Relaxed crystal structures

PbBi2Te2S2 (R-3m), relaxed in HSE06+D3:
{"group": "R-3m", "cell": {"a": 4.181, "c": 39.391}, "sites": [["Pb", "3a", 0, 0, 0], ["Bi", "6c", 0, 0, 0.4193], ["Te", "6c", 0, 0, 0.1309], ["S", "6c", 0, 0, 0.2909]]}

PbBi2Te2Se2 (R-3m), relaxed in HSE06+D3:
{"group": "R-3m", "cell": {"a": 4.249, "c": 40.159}, "sites": [["Pb", "3a", 0, 0, 0], ["Bi", "6c", 0, 0, 0.4225], ["Te", "6c", 0, 0, 0.1325], ["Se", "6c", 0, 0, 0.2894]]}

PbBi2Te2Se2 (R-3m), relaxed in r2SCAN+rVV10:
{"group": "R-3m", "cell": {"a": 4.313, "c": 41.542}, "sites": [["Pb", "3a", 0, 0, 0], ["Bi", "6c", 0, 0, 0.4209], ["Te", "6c", 0, 0, 0.1295], ["Se", "6c", 0, 0, 0.2904]]}

PbBiTe2I (P21/m), relaxed in HSE06+D3:
{"group": "P2_1/m", "cell": {"a": 7.526, "b": 4.351, "c": 10.952, "beta": 102.94}, "sites": [["Pb", "2e", 0.6516, 0.25, 0.2085], ["Bi", "2e", 0.8349, 0.25, 0.7708], ["Te", "2e", 0.0455, 0.25, 0.3776], ["Te", "2e", 0.461, 0.25, 0.6294], ["I", "2e", 0.2407, 0.25, 0.0096]]}

Pb2Bi2Te2Se3 (P-3m1), relaxed in HSE06+D3:
{"group": "P-3m1", "cell": {"a": 4.258, "c": 16.848}, "sites": [["Se", "1a", 0, 0, 0], ["Pb", "2d", "1/3", "2/3", 0.1051], ["Se", "2d", "2/3", "1/3", 0.2095], ["Bi", "2c", 0, 0, 0.3175], ["Te", "2d", "1/3", "2/3", 0.4202]]}

TlPb2BiSe4 (R-3m), relaxed in HSE06+D3:
{"group": "R-3m", "cell": {"a": 4.23, "c": 43.964}, "sites": [["Tl", "3a", 0, 0, 0], ["Bi", "3b", 0, 0, 0.5], ["Pb", "6c", 0, 0, 0.2511], ["Se", "6c", 0, 0, 0.1299], ["Se", "6c", 0, 0, 0.3804]]}

Pb2Bi2Te3Se2 (P-3m1), relaxed in HSE06+D3:
{"group": "P-3m1", "cell": {"a": 4.307, "c": 16.997}, "sites": [["Te", "1a", 0, 0, 0], ["Pb", "2d", "1/3", "2/3", 0.1155], ["Se", "2d", "2/3", "1/3", 0.2164], ["Bi", "2c", 0, 0, 0.3221], ["Te", "2d", "1/3", "2/3", 0.4224]]}

Pb2Bi2Te2Se2S (P-3m1), relaxed in HSE06+D3:
{"group": "P-3m1", "cell": {"a": 4.231, "c": 16.72}, "sites": [["S", "1a", 0, 0, 0], ["Pb", "2d", "1/3", "2/3", 0.0991], ["Se", "2d", "2/3", "1/3", 0.2053], ["Bi", "2c", 0, 0, 0.3148], ["Te", "2d", "1/3", "2/3", 0.4192]]}

Pb2Bi2SnTe2Se2S2 (R-3m), relaxed in HSE06+D3:
{"group": "R-3m", "cell": {"a": 4.196, "c": 60.267}, "sites": [["Sn", "3a", 0, 0, 0], ["Se", "6c", 0, 0, 0.0838], ["Te", "6c", 0, 0, 0.1896], ["Pb", "6c", 0, 0, 0.2794], ["S", "6c", 0, 0, 0.3594], ["Bi", "6c", 0, 0, 0.4478]]}

PbBi2Te2Se2 (R-3m), relaxed in HSE06+D3:
{"group": "R-3m", "cell": {"a": 4.252, "c": 79.944}, "sites": [["Se", "3a", 0, 0, 0], ["Se", "3b", 0, 0, 0.5], ["Bi", "6c", 0, 0, 0.0669], ["Bi", "6c", 0, 0, 0.1441], ["Te", "6c", 0, 0, 0.211], ["Se", "6c", 0, 0, 0.2893], ["Pb", "6c", 0, 0, 0.3555], ["Te", "6c", 0, 0, 0.4219]]}

PbBi2Te2Se2 (Pnma), relaxed in HSE06+D3:
{"group": "Pnma", "cell": {"a": 12.378, "b": 4.25, "c": 15.367}, "sites": [["Bi", "4c", 0.0716, 0.25, 0.4032], ["Bi", "4c", 0.123, 0.25, 0.9141], ["Pb", "4c", 0.2495, 0.25, 0.6583], ["Se", "4c", 0.3289, 0.25, 0.0239], ["Se", "4c", 0.2581, 0.25, 0.3062], ["Te", "4c", 0.0521, 0.25, 0.1002], ["Te", "4c", 0.0102, 0.25, 0.7134]]}
